Relaxed surfaces of CdAgInSe3 (I-42d)

Miller indices refer to the conventional cell with roughly a = 6.1 Å, c = 36.1 Å. A slab's termination, or an adsorbate's site, needn't be the most stable one. Unless it was free, the lattice is the bulk crystal's, which may come from another functional.

A (103) slab (8 Ag, 8 Cd, 8 In and 24 Se atoms), relaxed in r2SCAN+rVV10 with the first 18 atoms held:
48
Lattice="6.1151 0 0 -3.0576 20.0883 0 0 0 25.9123" pbc="T T F"
In 3.058 1.075 11.249
In 0 7.844 11.287
Cd 3.058 14.504 11.268
Se 1.503 5.827 11.929
Se -1.503 12.471 11.902
Se 1.529 19.177 11.947
Cd 0 3.762 12.628
Ag 3.058 10.482 12.64
Ag 0 17.129 12.615
Se 1.565 1.724 13.272
Se 4.587 8.435 13.308
Se 1.565 15.145 13.344
Ag 3.058 6.387 13.975
Cd 0 13.108 13.988
Ag 3.058 19.828 14
Se 4.612 4.398 14.714
Se 1.503 11.042 14.687
Se -1.529 17.78 14.669
Se -1.111 11.2 7.579
Se 1.732 18.104 7.719
Ag 3.151 12.642 8.288
Ag 3.559 9.63 9.028
Cd 0.333 16.483 9.01
Se 1.838 0.357 9.068
Se 4.89 7.305 9.072
Se 1.343 13.983 9.323
Ag 0.102 1.998 9.595
In -0.065 11.811 9.818
In 3.028 18.695 9.796
Cd 3.392 5.695 10.23
Se 4.389 3.259 10.647
Se 1.528 9.853 10.603
Se -1.657 16.638 10.636
Cd 3.043 2.339 15.422
In 0.013 8.957 15.398
In 2.985 15.873 15.381
Se 4.449 0.234 15.948
Se -1.774 13.659 15.939
In 0.505 4.952 16.182
Se 1.751 7.132 16.178
Cd 3.45 11.174 16.355
In -0.081 18.298 16.849
Ag 0.062 14.896 17.001
Cd 0.377 0.642 17.476
Se 1.554 3.056 17.489
Se -1.356 9.39 17.479
Se 1.777 16.555 17.576
Se -1.419 19.031 18.84

A (105) slab (12 Ag, 12 Cd, 12 In and 36 Se atoms), relaxed in r2SCAN+rVV10 with the first 28 atoms held:
72
Lattice="6.1151 0 0 -3.0576 23.5185 0 0 0 28.1645" pbc="T T F"
In 3.058 2.508 11.451
Se 4.586 0.414 11.671
Ag 0 21.786 11.847
Se 1.565 19.687 12.097
Cd 0 17.556 12.252
Se 1.503 15.385 12.455
In 0 13.274 12.613
Se 1.528 11.179 12.833
In 0 9.085 13.053
Se 1.503 6.974 13.211
Cd 0 4.803 13.414
Se 1.565 2.672 13.569
Ag 0 0.573 13.819
Se -1.529 21.944 13.995
In 3.058 19.851 14.215
Se -1.565 17.733 14.382
Cd 3.058 15.568 14.576
Se -1.503 13.444 14.722
Ag 3.058 11.338 14.981
Se 4.587 9.192 15.156
Ag 3.058 7.045 15.332
Se 4.612 4.939 15.59
Cd 3.058 2.815 15.737
Se 4.55 0.651 15.931
In 0 22.052 16.098
Se 1.529 19.958 16.318
Ag 0 17.811 16.494
Se 1.565 15.712 16.744
Se 1.882 23.399 7.26
Se 1.623 19.198 7.728
Se 1.55 14.988 7.813
Ag 3.144 1.333 8.116
Se 1.632 10.876 8.134
Cd 0.464 21.494 8.303
Se 1.856 6.769 8.579
In 0.446 17.135 8.633
In 0.46 12.916 8.94
Cd 0.453 8.786 9.277
Se 1.406 2.564 9.362
In -0.021 0.388 9.55
Ag 0.252 5.219 9.681
Se -1.627 21.689 9.781
Cd 3.098 19.475 9.964
Se -1.596 17.225 10.124
Ag 2.773 15.12 10.173
Ag 2.761 10.961 10.515
Se -1.545 13.11 10.484
Se 4.575 8.985 10.926
Cd 2.927 6.809 10.971
Se 4.503 4.661 11.276
Se 1.355 11.428 16.969
Cd -0.069 13.673 17.019
Se 1.472 7.169 17.422
In -0.062 9.234 17.365
Se 1.499 2.985 17.825
In -0.081 5.078 17.836
Se -1.585 22.161 18.145
Cd -0.074 0.895 18.216
Se -1.709 18.023 18.511
Cd 3.361 11.548 18.579
Ag 2.809 20.186 18.734
In 3.08 15.77 18.913
Ag 3.535 7.231 18.995
Se -1.492 13.736 19.202
Ag 3.575 2.92 19.419
Se 4.656 9.531 19.47
Cd 0.389 22.389 19.837
Se 4.702 5.193 19.955
In 0.366 18.082 20.03
Se 4.787 0.919 20.462
Se 1.405 15.938 20.823
Se 1.373 20.215 20.89

A (107) slab (24 Ag, 24 Cd, 24 In and 72 Se atoms), relaxed in r2SCAN+rVV10 with the first 54 atoms held:
144
Lattice="12.2303 0 0 -3.0576 27.8835 0 0 0 26.1584" pbc="T T F"
Ag 0 14.38 10.935
Ag 6.115 14.38 10.935
Se 1.529 16.526 11.119
Se 7.645 16.526 11.119
Ag 0 18.671 11.304
Ag 6.115 18.671 11.304
Se 1.554 20.791 11.4
Se 7.669 20.791 11.4
Cd 0 22.91 11.609
Cd 6.115 22.91 11.609
Se 1.492 25.076 11.779
Se 7.607 25.076 11.779
In 0 27.192 11.968
In 6.115 27.192 11.968
Se 4.586 1.41 12.1
Se 10.701 1.41 12.1
Ag 3.058 3.556 12.284
Ag 9.173 3.556 12.284
Se 4.623 5.667 12.387
Se 10.738 5.667 12.387
Cd 3.058 7.795 12.589
Cd 9.173 7.795 12.589
Se 4.561 9.969 12.752
Se 10.676 9.969 12.752
In 3.058 12.077 12.948
In 9.173 12.077 12.948
Se -1.529 14.179 13.079
Se 4.586 14.179 13.079
In 3.058 16.28 13.211
In 9.173 16.28 13.211
Se -1.554 18.388 13.407
Se 4.561 18.388 13.407
Cd 3.058 20.563 13.569
Cd 9.173 20.563 13.569
Se -1.492 22.69 13.771
Se 4.623 22.69 13.771
Ag 3.058 24.801 13.875
Ag 9.173 24.801 13.875
Se -1.529 26.948 14.059
Se 4.586 26.948 14.059
In 0 1.165 14.191
In 6.115 1.165 14.191
Se 1.492 3.281 14.38
Se 7.607 3.281 14.38
Cd 0 5.448 14.549
Cd 6.115 5.448 14.549
Se 1.554 7.566 14.758
Se 7.669 7.566 14.758
Ag 0 9.686 14.854
Ag 6.115 9.686 14.854
Se 1.529 11.832 15.039
Se 7.645 11.832 15.039
Ag 0 13.978 15.223
Ag 6.115 13.978 15.223
Se 7.932 25.572 7.238
Se 7.338 20.772 7.25
Se 1.77 25.501 7.255
Se 4.501 1.91 7.512
Se 10.596 1.872 7.541
Ag 7.123 23.229 7.646
Se 4.667 5.99 8.184
Se 10.77 5.987 8.2
Se 4.82 10.444 8.202
Se 10.92 10.435 8.218
Ag 0.018 24.069 8.229
Cd 6.53 27.434 8.231
Cd 0.461 27.485 8.207
Se -1.355 14.678 8.626
Se 4.772 14.677 8.615
In 3.431 3.822 8.742
In 9.549 3.805 8.744
Ag 3.634 8.313 8.895
Ag 9.733 8.307 8.924
Se 4.769 18.834 8.9
Se -1.4 18.876 9.027
In 8.972 20.751 9.101
Cd 3.578 12.433 9.201
Cd 9.687 12.436 9.208
Se 4.691 23.103 9.349
Cd 9.079 25.145 9.515
Cd 2.981 25.155 9.543
In 3.586 16.659 9.585
In 9.7 16.685 9.556
Se -1.694 22.905 9.594
Ag 5.829 1.512 9.723
Ag 11.963 1.474 9.726
In 3.591 20.881 9.845
Se -1.541 27.359 9.881
Se 4.538 27.375 9.901
Se 1.368 3.629 10.221
Se 7.482 3.636 10.225
In 0.065 5.913 10.293
In 6.167 5.91 10.297
Se 1.54 8.011 10.432
Se 7.636 8.016 10.459
Cd -0.094 10.115 10.468
Cd 5.996 10.126 10.476
Se 1.55 12.242 10.85
Se 7.661 12.239 10.855
Se 1.544 16.121 15.302
Se 7.667 16.114 15.309
Cd -0.119 18.236 15.682
Cd 6.022 18.239 15.69
Se 1.517 20.349 15.698
Se 7.658 20.339 15.728
In 6.179 22.433 15.865
In 0.052 22.46 15.862
Se 1.367 24.737 15.938
Se 7.482 24.714 15.932
Se 4.575 1 16.277
Se 10.653 0.982 16.258
In 9.707 7.478 16.313
Ag 5.832 26.843 16.433
Ag -0.271 26.889 16.436
Cd 2.965 3.214 16.643
Cd 9.096 3.204 16.615
Se 4.423 5.453 16.566
In 3.585 11.67 16.602
In 9.701 11.701 16.573
Se 10.806 5.257 16.81
Cd 3.57 15.917 16.949
Cd 9.695 15.927 16.958
In 2.856 7.605 17.058
Se 4.715 9.479 17.131
Ag 3.611 20.039 17.23
Se 10.883 9.525 17.257
Ag 9.756 20.056 17.266
In -2.684 24.55 17.419
In 3.434 24.537 17.41
Se -1.343 13.682 17.544
Se 4.76 13.677 17.532
Cd 0.413 0.926 17.927
Cd 6.579 0.869 17.95
Ag 6.135 4.287 17.928
Se 4.804 17.917 17.94
Se -1.295 17.918 17.956
Se -1.446 22.38 17.975
Se 4.653 22.358 17.957
Ag 1.014 5.124 18.517
Se 4.506 26.445 18.645
Se -1.64 26.487 18.618
Se 1.823 2.782 18.922
Se 7.887 2.854 18.903
Se 1.224 7.582 18.91

A (107) slab (24 Ag, 24 Cd, 24 In and 72 Se atoms), relaxed in r2SCAN+rVV10:
144
Lattice="6.1151 0 0 0 55.7669 0 0 0 26.1584" pbc="T T F"
Se 4.943 53.475 7.269
Se 1.45 25.354 7.351
Se 4.49 2.003 7.55
Se 1.176 20.759 7.461
Se 1.253 29.645 7.458
Ag 0.471 23.088 7.985
Se 1.645 38.198 8.035
Se 1.55 33.752 8.101
Se 4.627 6.076 8.211
Se 4.696 10.569 8.278
Cd 0.225 27.376 8.262
Se 1.48 42.392 8.303
Ag 3.256 51.978 8.258
Cd 3.609 55.434 8.251
Se 4.565 14.814 8.588
In 0.279 31.607 8.687
Se 1.535 46.465 8.673
In 3.42 3.909 8.81
Ag 0.488 36.05 8.772
Ag 3.593 8.39 8.914
Se 4.652 18.951 8.988
Cd 0.323 40.12 9.014
Cd 3.435 12.582 9.241
In 2.868 20.891 9.321
Se 4.413 23.025 9.527
Cd 2.828 25.162 9.535
In 0.4 44.314 9.467
Se 1.445 50.864 9.533
Ag 5.964 1.5 9.646
Ag 2.651 29.407 9.638
Cd 6.059 53.098 9.592
In 3.47 16.828 9.673
Se 4.365 27.358 9.949
Se 1.585 55.256 9.907
Se 1.319 3.724 10.235
Se 4.333 31.478 10.181
In 3.029 33.757 10.238
In 0.008 6.025 10.33
Se 4.517 35.864 10.33
Cd 2.886 37.957 10.291
In 0.822 48.38 10.292
Se 1.459 8.139 10.409
Cd 5.938 10.278 10.515
Ag 2.683 42.27 10.626
Se 4.423 40.181 10.664
Se 1.39 12.426 10.888
Ag 5.807 14.561 10.869
Se 4.498 44.334 11.044
Ag 2.855 46.505 11.068
Se 1.453 16.589 11.261
Ag 5.83 18.762 11.299
Se 4.547 48.555 11.378
Se 1.482 20.73 11.563
Cd 6.007 22.855 11.619
Cd 3.145 50.856 11.595
Se 1.355 25.055 11.807
Se 4.65 52.99 11.87
Se 4.612 1.388 11.998
In 5.913 27.125 12.04
Se 1.364 29.232 11.993
In 3.053 55.051 12.049
Ag 3.173 3.617 12.137
Ag 6.008 31.419 12.265
Se 1.481 33.536 12.32
Se 4.61 5.795 12.441
Cd 2.959 7.956 12.547
Cd 6.071 35.698 12.487
Se 1.478 37.9 12.588
In 5.94 39.897 12.744
Se 4.517 10.113 12.826
In 2.906 12.19 12.95
Se 1.437 41.999 12.959
Se 4.495 14.241 13.2
In 5.964 44.051 13.209
Se 1.46 46.128 13.332
In 2.883 16.344 13.414
Se 4.535 18.341 13.57
Cd 6.016 48.285 13.612
Cd 3.014 20.543 13.671
Se 1.552 50.446 13.717
Se 4.538 22.705 13.839
Ag 2.951 24.821 13.893
Ag 0.115 52.624 14.022
In 6.111 1.19 14.109
In 2.856 29.116 14.118
Se 4.421 27.008 14.166
Se 1.555 54.853 14.16
Se 1.592 3.251 14.289
Se 4.413 31.186 14.352
Cd 2.95 33.386 14.54
Cd 0.088 5.385 14.563
Se 4.539 35.511 14.596
Se 1.49 7.686 14.78
Ag 2.773 37.479 14.86
Se 4.511 39.652 14.898
Ag 5.913 9.736 15.091
Se 1.441 11.907 15.114
Ag 2.749 41.68 15.289
Se 4.448 43.815 15.271
Ag 5.741 13.97 15.533
Se 1.366 16.06 15.495
Cd 2.881 45.962 15.644
Se 4.517 48.102 15.749
Se 1.459 20.377 15.829
In 3.066 50.216 15.829
In 3.879 7.861 15.867
Cd 5.944 18.284 15.868
In 6.086 22.484 15.92
Se 4.377 52.517 15.923
Se 1.276 24.763 15.978
Se 1.308 28.883 16.21
Se 4.642 0.985 16.252
Ag 5.709 26.834 16.52
In 0.413 39.413 16.486
Ag 2.906 54.741 16.513
Cd 3.001 3.143 16.566
Se 4.502 5.377 16.625
Cd 5.885 31.079 16.623
Se 1.355 33.216 16.632
In 3.458 11.927 16.691
In 5.925 35.35 16.837
Cd 0.377 43.659 16.918
Cd 3.38 16.12 17.144
Se 1.594 37.29 17.17
Ag 0.535 47.851 17.244
In 0.362 52.332 17.349
Ag 3.546 20.191 17.386
Se 4.592 9.776 17.486
In 3.337 24.634 17.471
Se 1.508 41.427 17.57
Cd 0.552 0.807 17.907
Ag 0.198 4.262 17.9
Se 4.537 13.849 17.855
Cd 3.282 28.864 17.896
Se 1.639 45.672 17.881
Se 1.57 50.165 17.947
Se 4.702 18.043 18.123
Se 4.607 22.489 18.058
Ag 3.528 33.152 18.174
Se 1.433 54.238 18.609
Se 4.311 26.596 18.7
Se 4.234 35.482 18.697
Se 4.507 30.887 18.807
Se 1.885 2.766 18.89
